Relaxed surfaces of W9FeAl (Cmmm)

Miller indices refer to the conventional cell with roughly a = 4.4 Å, b = 48.4 Å, c = 3.1 Å. A slab's termination, or an adsorbate's site, needn't be the most stable one. Unless it was free, the lattice is the bulk crystal's, which may come from another functional.

A (010) slab with Al8Fe4 beyond the crystal's formula (16 Al, 12 Fe and 72 W atoms), relaxed in r2SCAN:
100
Lattice="6.3454 0 0 0 8.8548 0 0 0 40.9841" pbc="T T F"
Fe 0 0 7.412
Fe 3.173 0 7.412
Al 1.586 1.927 7.484
Al 4.759 1.927 7.484
Al 1.586 6.928 7.484
Al 4.759 6.928 7.484
Al 1.586 4.427 9.265
Al 4.759 4.427 9.265
Al 1.586 0 9.429
Al 4.759 0 9.429
Fe 0 2.194 9.422
Fe 3.173 2.194 9.422
Fe 0 6.661 9.422
Fe 3.173 6.661 9.422
W 1.586 2.215 11.465
W 4.759 2.215 11.465
W 0 4.427 11.488
W 3.173 4.427 11.488
W 1.586 6.64 11.465
W 4.759 6.64 11.465
W 0 0 11.552
W 3.173 0 11.552
W 1.586 0 13.74
W 4.759 0 13.74
W 0 2.221 13.749
W 3.173 2.221 13.749
W 1.586 4.427 13.718
W 4.759 4.427 13.718
W 0 6.634 13.749
W 3.173 6.634 13.749
W 0 0 15.997
W 3.173 0 15.997
W 1.586 2.216 15.983
W 4.759 2.216 15.983
W 0 4.427 15.992
W 3.173 4.427 15.992
W 1.586 6.639 15.983
W 4.759 6.639 15.983
W 1.586 0 18.237
W 4.759 0 18.237
W 0 2.214 18.241
W 3.173 2.214 18.241
W 1.586 4.427 18.235
W 4.759 4.427 18.235
W 0 6.641 18.241
W 3.173 6.641 18.241
W 0 0 20.492
W 3.173 0 20.492
W 1.586 2.214 20.492
W 4.759 2.214 20.492
W 0 4.427 20.492
W 3.173 4.427 20.492
W 1.586 6.641 20.492
W 4.759 6.641 20.492
W 1.586 0 22.747
W 4.759 0 22.747
W 0 2.214 22.743
W 3.173 2.214 22.743
W 1.586 4.427 22.749
W 4.759 4.427 22.749
W 0 6.641 22.743
W 3.173 6.641 22.743
W 0 0 24.987
W 3.173 0 24.987
W 1.586 2.216 25.001
W 4.759 2.216 25.001
W 0 4.427 24.992
W 3.173 4.427 24.992
W 1.586 6.639 25.001
W 4.759 6.639 25.001
W 1.586 0 27.244
W 4.759 0 27.244
W 0 2.221 27.235
W 3.173 2.221 27.235
W 0 6.634 27.235
W 3.173 6.634 27.235
W 1.586 4.427 27.266
W 4.759 4.427 27.266
W 0 0 29.432
W 3.173 0 29.432
W 1.586 2.215 29.519
W 4.759 2.215 29.519
W 0 4.427 29.497
W 3.173 4.427 29.497
W 1.586 6.64 29.519
W 4.759 6.64 29.519
Al 1.586 0 31.556
Al 4.759 0 31.556
Fe 0 2.194 31.562
Fe 3.173 2.194 31.562
Fe 0 6.661 31.562
Fe 3.173 6.661 31.562
Al 1.586 4.427 31.719
Al 4.759 4.427 31.719
Al 1.586 1.927 33.5
Al 4.759 1.927 33.5
Al 1.586 6.928 33.5
Al 4.759 6.928 33.5
Fe 0 0 33.572
Fe 3.173 0 33.572

A (010) slab with Al8Fe2 beyond the crystal's formula (16 Al, 10 Fe and 72 W atoms, net moment 7 μB), relaxed in r2SCAN:
98
Lattice="6.3454 0 0 0 8.8548 0 0 0 40.9841" pbc="T T F"
Al 1.384 1.693 7.461
Al 4.961 1.693 7.461
Al 1.384 7.162 7.461
Al 4.961 7.162 7.461
Fe 3.173 0 7.636
Fe 3.173 2.157 9.341
Al 1.527 4.427 9.289
Al 4.819 4.427 9.289
Fe 3.173 6.697 9.341
Fe 0 2.25 9.444
Fe 0 6.605 9.444
Al 1.468 0 9.474
Al 4.877 0 9.474
W 1.589 2.221 11.449
W 4.756 2.221 11.449
W 1.589 6.634 11.449
W 4.756 6.634 11.449
W 0 4.427 11.529
W 3.173 4.427 11.472
W 0 0 11.599
W 3.173 0 11.553
W 1.593 0 13.743
W 4.753 0 13.743
W 3.173 2.224 13.744
W 1.589 4.427 13.713
W 4.756 4.427 13.713
W 3.173 6.631 13.744
W 0 2.217 13.754
W 0 6.638 13.754
W 0 0 16.001
W 3.173 0 15.997
W 1.587 2.216 15.982
W 4.758 2.216 15.982
W 0 4.427 15.99
W 3.173 4.427 15.993
W 1.587 6.638 15.982
W 4.758 6.638 15.982
W 1.586 0 18.238
W 4.759 0 18.238
W 0 2.216 18.241
W 3.173 2.213 18.242
W 1.586 4.427 18.236
W 4.759 4.427 18.236
W 0 6.639 18.241
W 3.173 6.641 18.242
W 0 0 20.49
W 3.173 0 20.494
W 1.586 2.214 20.492
W 4.759 2.214 20.492
W 0 4.427 20.493
W 3.173 4.427 20.491
W 1.586 6.641 20.492
W 4.759 6.641 20.492
W 1.586 0 22.747
W 4.759 0 22.747
W 0 2.213 22.742
W 3.173 2.216 22.743
W 1.586 4.427 22.748
W 4.759 4.427 22.748
W 0 6.641 22.742
W 3.173 6.639 22.743
W 0 0 24.987
W 3.173 0 24.983
W 1.586 2.216 25.002
W 4.76 2.216 25.002
W 0 4.427 24.991
W 3.173 4.427 24.994
W 1.586 6.638 25.002
W 4.76 6.638 25.002
W 1.58 0 27.241
W 4.765 0 27.241
W 0 2.224 27.24
W 3.173 2.217 27.23
W 0 6.631 27.24
W 3.173 6.638 27.23
W 1.584 4.427 27.271
W 4.762 4.427 27.271
W 0 0 29.431
W 3.173 0 29.385
W 1.583 2.221 29.535
W 4.762 2.221 29.535
W 0 4.427 29.512
W 3.173 4.427 29.455
W 1.583 6.634 29.535
W 4.762 6.634 29.535
Al 1.704 0 31.51
Al 4.641 0 31.51
Fe 3.173 2.25 31.54
Fe 3.173 6.605 31.54
Fe 0 2.157 31.643
Fe 0 6.697 31.643
Al 1.646 4.427 31.695
Al 4.7 4.427 31.695
Fe 0 0 33.348
Al 1.788 1.693 33.523
Al 4.557 1.693 33.523
Al 1.788 7.162 33.523
Al 4.557 7.162 33.523

A (010) slab with Al14Fe2 beyond the crystal's formula (22 Al, 10 Fe and 72 W atoms, net moment 4.2 μB), relaxed in r2SCAN:
104
Lattice="4.4274 0 0 0 12.6907 0 0 0 40.9841" pbc="T T F"
Al 0 0 7.007
Al 0 3.399 7.056
Al 0 9.292 7.056
Al 2.214 1.701 7.32
Fe 0 6.346 7.3
Al 2.214 10.99 7.319
Al 2.214 4.966 7.409
Al 2.214 7.727 7.41
Fe 2.214 0 9.31
Al 0 1.619 9.351
Fe 2.214 3.225 9.383
Al 0 4.832 9.392
Al 0 7.86 9.393
Fe 2.214 9.467 9.384
Al 0 11.071 9.351
Fe 2.214 6.345 9.526
W 2.214 1.585 11.414
W 2.214 11.107 11.414
W 0 0 11.507
W 0 3.177 11.531
W 2.214 4.751 11.481
W 2.214 7.94 11.481
W 0 9.514 11.532
W 0 6.345 11.58
W 2.214 0 13.726
W 0 1.584 13.712
W 0 4.754 13.747
W 0 7.937 13.747
W 2.214 9.524 13.75
W 0 11.107 13.711
W 2.214 3.167 13.75
W 2.214 6.345 13.773
W 0 0 15.984
W 2.214 1.583 15.975
W 0 3.168 15.997
W 2.214 4.755 15.992
W 0 6.345 16.005
W 2.214 7.936 15.991
W 0 9.523 15.996
W 2.214 11.108 15.974
W 2.214 0.001 18.236
W 0 1.585 18.234
W 2.214 3.17 18.242
W 0 4.757 18.242
W 2.214 6.345 18.246
W 0 7.933 18.24
W 2.214 9.521 18.24
W 0 11.107 18.232
W 0 0.001 20.49
W 2.214 1.586 20.492
W 0 3.171 20.494
W 2.214 4.757 20.495
W 0 6.344 20.494
W 2.214 7.932 20.492
W 0 9.519 20.49
W 2.214 11.106 20.489
W 2.214 0.002 22.742
W 2.214 3.172 22.748
W 2.214 6.343 22.744
W 0 7.93 22.744
W 2.214 9.519 22.738
W 0 11.107 22.742
W 0 1.588 22.75
W 0 4.757 22.752
W 0 0.004 24.988
W 2.214 1.589 25.009
W 0 3.172 25
W 2.214 4.756 25.01
W 0 6.341 24.988
W 2.214 7.928 24.993
W 0 9.518 24.979
W 2.214 11.108 24.993
W 2.214 0.006 27.234
W 2.214 6.339 27.234
W 0 7.927 27.237
W 2.214 9.518 27.211
W 0 11.109 27.237
W 0 1.588 27.272
W 2.214 3.172 27.258
W 0 4.757 27.273
W 0 9.518 29.405
W 0 3.172 29.477
W 0 6.349 29.453
W 2.214 7.924 29.503
W 2.214 11.112 29.503
W 0 12.686 29.453
W 2.214 1.588 29.57
W 2.214 4.757 29.57
Fe 2.214 9.518 31.459
Al 0 1.553 31.633
Al 0 4.792 31.633
Fe 2.214 6.397 31.601
Al 0 8.004 31.591
Al 0 11.031 31.592
Fe 2.214 12.638 31.601
Fe 2.214 3.173 31.674
Al 2.214 8.137 33.574
Al 2.214 10.897 33.575
Al 2.214 1.472 33.665
Al 2.214 4.874 33.665
Fe 0 9.517 33.684
Al 0 6.572 33.929
Al 0 12.464 33.928
Al 0 3.173 33.977

A (010) slab with Al4W18 beyond the crystal's formula (10 Al, 6 Fe and 72 W atoms, net moment 4.4 μB), relaxed in r2SCAN:
88
Lattice="6.3454 0 0 0 8.8548 0 0 0 37.001" pbc="T T F"
Al 0 2.214 7.283
Al 1.622 4.548 7.361
Al 4.724 4.548 7.361
Al 1.622 8.734 7.361
Al 4.724 8.734 7.361
Fe 3.173 2.214 7.476
Fe 0 6.641 7.455
Fe 3.173 6.641 7.455
W 1.59 6.641 9.446
W 4.755 6.641 9.446
W 1.594 2.214 9.47
W 4.751 2.214 9.47
W 0 0.016 9.55
W 3.173 0.006 9.556
W 0 4.412 9.55
W 3.173 4.421 9.556
W 3.173 2.214 11.744
W 1.585 4.432 11.736
W 4.761 4.432 11.736
W 1.585 8.85 11.736
W 4.761 8.85 11.736
W 0 2.214 11.771
W 0 6.641 11.758
W 3.173 6.641 11.755
W 3.173 0.003 13.998
W 1.586 2.214 13.992
W 4.76 2.214 13.992
W 0 4.429 14.007
W 3.173 4.424 13.998
W 1.587 6.641 13.991
W 4.759 6.641 13.991
W 0 8.853 14.007
W 1.586 0 16.246
W 4.759 0 16.246
W 0 2.214 16.249
W 1.586 4.428 16.246
W 4.759 4.428 16.246
W 3.173 6.641 16.246
W 3.173 2.214 16.252
W 0 6.641 16.252
W 0 0.002 18.5
W 1.587 2.214 18.5
W 4.759 2.214 18.5
W 0 4.425 18.5
W 3.173 4.429 18.501
W 1.586 6.641 18.501
W 4.759 6.641 18.501
W 3.173 8.853 18.501
W 3.173 2.214 20.749
W 0 6.641 20.749
W 1.586 0 20.755
W 4.759 0 20.755
W 0 2.214 20.755
W 1.586 4.427 20.755
W 4.759 4.427 20.755
W 3.173 6.641 20.752
W 3.173 0.001 22.994
W 1.586 2.214 23.01
W 4.759 2.214 23.01
W 0 4.431 23.003
W 3.173 4.426 22.994
W 1.587 6.641 23.009
W 4.758 6.641 23.009
W 0 8.851 23.003
W 0 2.214 25.246
W 3.173 2.214 25.243
W 3.173 6.641 25.23
W 1.588 0.005 25.265
W 4.757 0.005 25.265
W 1.588 4.423 25.265
W 4.757 4.423 25.265
W 0 6.641 25.257
W 0 4.434 27.445
W 0 8.848 27.445
W 3.173 4.443 27.451
W 1.578 6.641 27.531
W 4.767 6.641 27.531
W 3.173 8.839 27.451
W 1.583 2.214 27.555
W 4.763 2.214 27.555
Fe 0 2.214 29.546
Fe 3.173 2.214 29.546
Fe 0 6.641 29.525
Al 1.551 0.121 29.64
Al 4.794 0.121 29.64
Al 1.551 4.307 29.64
Al 4.794 4.307 29.64
Al 3.173 6.641 29.718

A (010) slab with Al6Fe2 beyond the crystal's formula (10 Al, 6 Fe and 36 W atoms, net moment 5.7 μB), relaxed in r2SCAN:
52
Lattice="4.4274 0 0 0 6.3454 0 0 0 40.9841" pbc="T T F"
Al 0 3.173 7.03
Fe 0 0 7.391
Al 2.214 1.526 7.417
Al 2.214 4.819 7.417
Fe 2.214 0 9.425
Al 0 1.634 9.376
Fe 2.214 3.173 9.384
Al 0 4.712 9.376
W 0 0 11.519
W 2.214 1.594 11.456
W 0 3.173 11.549
W 2.214 4.752 11.456
W 2.214 0 13.745
W 0 1.585 13.729
W 0 4.76 13.729
W 2.214 3.173 13.755
W 0 0 15.994
W 2.214 1.586 15.983
W 0 3.173 15.997
W 2.214 4.759 15.983
W 2.214 0 18.242
W 0 1.586 18.237
W 2.214 3.173 18.24
W 0 4.759 18.237
W 0 0 20.493
W 2.214 1.586 20.492
W 0 3.173 20.491
W 2.214 4.759 20.492
W 2.214 0 22.744
W 0 1.586 22.747
W 2.214 3.173 22.742
W 0 4.759 22.747
W 0 0 24.987
W 2.214 1.586 25.001
W 0 3.173 24.991
W 2.214 4.759 25.001
W 2.214 0 27.23
W 2.214 3.173 27.239
W 0 1.588 27.255
W 0 4.758 27.255
W 0 0 29.435
W 2.214 1.579 29.528
W 0 3.173 29.465
W 2.214 4.767 29.528
Fe 2.214 0 31.6
Al 0 1.539 31.608
Fe 2.214 3.173 31.559
Al 0 4.806 31.608
Al 2.214 1.646 33.568
Fe 0 3.173 33.593
Al 2.214 4.699 33.568
Al 0 0 33.954

A (010) slab (4 Al, 4 Fe and 36 W atoms), relaxed in r2SCAN:
44
Lattice="4.4274 0 0 0 6.3454 0 0 0 37.001" pbc="T T F"
Al 0 1.586 7.349
Al 0 4.759 7.349
Fe 2.214 0 7.474
Fe 2.214 3.173 7.474
W 2.214 1.586 9.449
W 2.214 4.759 9.449
W 0 0 9.548
W 0 3.173 9.548
W 0 1.586 11.728
W 0 4.759 11.728
W 2.214 0 11.762
W 2.214 3.173 11.762
W 0 0 14.004
W 2.214 1.586 13.987
W 0 3.173 14.004
W 2.214 4.759 13.987
W 2.214 0 16.25
W 0 1.586 16.245
W 2.214 3.173 16.25
W 0 4.759 16.245
W 0 0 18.501
W 2.214 1.586 18.501
W 0 3.173 18.501
W 2.214 4.759 18.501
W 2.214 0 20.751
W 0 1.586 20.756
W 2.214 3.173 20.751
W 0 4.759 20.756
W 0 0 22.997
W 2.214 1.586 23.014
W 0 3.173 22.997
W 2.214 4.759 23.014
W 2.214 0 25.239
W 2.214 3.173 25.239
W 0 1.586 25.273
W 0 4.759 25.273
W 0 0 27.453
W 0 3.173 27.453
W 2.214 1.586 27.552
W 2.214 4.759 27.552
Fe 2.214 0 29.527
Fe 2.214 3.173 29.527
Al 0 1.586 29.652
Al 0 4.759 29.652

A (010) slab with Al8W36 beyond the crystal's formula (12 Al, 4 Fe and 72 W atoms), relaxed in r2SCAN:
88
Lattice="6.3454 0 0 0 8.8548 0 0 0 37.001" pbc="T T F"
Al 0 2.214 7.345
Al 3.173 2.214 7.345
Al 1.586 4.631 7.333
Al 4.759 4.631 7.333
Al 1.586 8.651 7.333
Al 4.759 8.651 7.333
Fe 0 6.641 7.439
Fe 3.173 6.641 7.439
W 0 0.015 9.536
W 3.173 0.015 9.536
W 1.586 2.214 9.521
W 4.759 2.214 9.521
W 0 4.412 9.536
W 3.173 4.412 9.536
W 1.586 6.641 9.454
W 4.759 6.641 9.454
W 1.586 4.439 11.744
W 4.759 4.439 11.744
W 1.586 8.843 11.744
W 4.759 8.843 11.744
W 0 2.214 11.756
W 3.173 2.214 11.756
W 0 6.641 11.753
W 3.173 6.641 11.753
W 0 0.002 13.999
W 3.173 0.002 13.999
W 1.586 2.214 13.998
W 4.759 2.214 13.998
W 0 4.426 13.999
W 3.173 4.426 13.999
W 1.586 6.641 13.993
W 4.759 6.641 13.993
W 1.586 4.428 16.248
W 4.759 4.428 16.248
W 0 6.641 16.248
W 3.173 6.641 16.248
W 1.586 8.854 16.248
W 4.759 8.854 16.248
W 0 2.214 16.25
W 3.173 2.214 16.25
W 0 0 18.501
W 3.173 0 18.501
W 1.586 2.214 18.5
W 4.759 2.214 18.5
W 0 4.427 18.501
W 3.173 4.427 18.501
W 1.586 6.641 18.501
W 4.759 6.641 18.501
W 1.586 0.001 20.753
W 4.759 0.001 20.753
W 0 2.214 20.753
W 3.173 2.214 20.753
W 1.586 4.426 20.753
W 4.759 4.426 20.753
W 0 6.641 20.751
W 3.173 6.641 20.751
W 1.586 2.214 23.008
W 4.759 2.214 23.008
W 0 4.429 23.002
W 3.173 4.429 23.002
W 1.586 6.641 23.003
W 4.759 6.641 23.003
W 0 8.853 23.002
W 3.173 8.853 23.002
W 0 2.214 25.248
W 3.173 2.214 25.248
W 0 6.641 25.245
W 3.173 6.641 25.245
W 1.586 0.012 25.257
W 4.759 0.012 25.257
W 1.586 4.416 25.257
W 4.759 4.416 25.257
W 1.586 2.214 27.547
W 4.759 2.214 27.547
W 0 4.443 27.465
W 3.173 4.443 27.465
W 1.586 6.641 27.48
W 4.759 6.641 27.48
W 0 8.839 27.465
W 3.173 8.839 27.465
Fe 0 2.214 29.562
Fe 3.173 2.214 29.562
Al 1.586 0.204 29.668
Al 4.759 0.204 29.668
Al 1.586 4.224 29.668
Al 4.759 4.224 29.668
Al 0 6.641 29.656
Al 3.173 6.641 29.656

A (010) slab with Al12W54 beyond the crystal's formula (14 Al, 2 Fe and 72 W atoms, net moment 4.1 μB), relaxed in r2SCAN:
88
Lattice="7.7373 0 0 2.6704 7.2619 0 0 0 37.001" pbc="T T F"
Al 1.416 0.886 7.35
Al 6.456 1.805 7.317
Al 3.883 2.606 7.35
Al 1.335 3.631 7.312
Al 6.525 4.654 7.35
Al 3.951 5.456 7.318
Al 8.99 6.375 7.35
Fe 6.538 7.261 7.414
W 0 0 9.505
W 5.146 0.892 9.489
W 7.766 2.719 9.512
W 5.204 3.63 9.505
W 2.641 4.542 9.513
W 5.261 6.37 9.489
W 2.586 1.838 9.556
W 7.821 5.423 9.556
W 1.302 0.898 11.747
W 3.911 2.718 11.748
W 6.496 4.543 11.747
W 3.933 5.443 11.75
W 9.105 6.363 11.748
W 3.868 0 11.752
W 6.475 1.818 11.75
W 1.335 3.631 11.756
W 0 0 13.999
W 5.17 0.908 13.997
W 2.602 1.815 13.996
W 7.771 2.723 13.991
W 5.203 3.631 13.999
W 2.636 4.539 13.991
W 7.805 5.447 13.996
W 5.238 6.354 13.997
W 3.869 0 16.248
W 1.3 0.909 16.249
W 6.47 1.815 16.25
W 3.902 2.724 16.249
W 6.505 4.538 16.249
W 9.108 6.353 16.249
W 1.335 3.631 16.25
W 3.937 5.446 16.251
W 7.736 0.001 18.501
W 5.17 0.908 18.501
W 2.603 1.814 18.5
W 7.772 2.724 18.501
W 5.205 3.63 18.501
W 2.636 4.539 18.501
W 7.805 5.448 18.5
W 5.237 6.354 18.5
W 1.335 3.631 20.75
W 3.869 0 20.751
W 1.302 0.907 20.753
W 6.471 1.816 20.753
W 3.902 2.724 20.752
W 6.504 4.54 20.753
W 3.937 5.446 20.751
W 9.108 6.353 20.752
W 0 0 23.005
W 5.169 0.908 23.004
W 2.602 1.816 23.002
W 7.772 2.724 23.004
W 5.204 3.631 23.005
W 2.636 4.539 23.01
W 7.806 5.446 23.002
W 5.239 6.355 23.01
W 6.471 1.816 25.249
W 3.937 5.447 25.245
W 1.299 0.917 25.254
W 3.905 2.714 25.253
W 1.34 3.634 25.251
W 6.513 4.534 25.254
W 9.099 6.359 25.253
W 6.535 7.259 25.251
W 5.188 3.654 27.446
W 2.687 7.239 27.446
W 5.193 0.924 27.512
W 2.602 1.815 27.496
W 7.749 2.708 27.512
W 2.631 4.535 27.488
W 7.806 5.447 27.496
W 5.244 6.358 27.489
Fe 6.472 1.816 29.587
Al 3.884 0.01 29.684
Al 1.185 0.929 29.651
Al 4.019 2.702 29.651
Al 9.058 3.621 29.683
Al 6.485 4.423 29.651
Al 3.937 5.447 29.689
Al 9.127 6.471 29.651

A (010) slab with Al8 beyond the crystal's formula (12 Al, 4 Fe and 36 W atoms), relaxed in r2SCAN:
52
Lattice="4.4274 0 0 0 6.3454 0 0 0 40.9841" pbc="T T F"
Al 0 0 7.01
Al 0 3.173 7.01
Al 2.214 1.586 7.327
Al 2.214 4.759 7.327
Fe 2.214 0 9.388
Al 0 1.586 9.388
Fe 2.214 3.173 9.388
Al 0 4.759 9.388
W 2.214 1.586 11.443
W 2.214 4.759 11.443
W 0 0 11.542
W 0 3.173 11.542
W 2.214 0 13.748
W 0 1.586 13.731
W 2.214 3.173 13.748
W 0 4.759 13.731
W 0 0 15.994
W 2.214 1.586 15.982
W 0 3.173 15.994
W 2.214 4.759 15.982
W 2.214 0 18.241
W 0 1.586 18.237
W 2.214 3.173 18.241
W 0 4.759 18.237
W 0 0 20.492
W 2.214 1.586 20.492
W 0 3.173 20.492
W 2.214 4.759 20.492
W 2.214 0 22.743
W 0 1.586 22.748
W 2.214 3.173 22.743
W 0 4.759 22.748
W 0 0 24.99
W 2.214 1.586 25.002
W 0 3.173 24.99
W 2.214 4.759 25.002
W 2.214 0 27.236
W 2.214 3.173 27.236
W 0 1.586 27.253
W 0 4.759 27.253
W 0 0 29.442
W 0 3.173 29.442
W 2.214 1.586 29.541
W 2.214 4.759 29.541
Fe 2.214 0 31.596
Al 0 1.586 31.597
Fe 2.214 3.173 31.596
Al 0 4.759 31.597
Al 2.214 1.586 33.657
Al 2.214 4.759 33.657
Al 0 0 33.974
Al 0 3.173 33.974
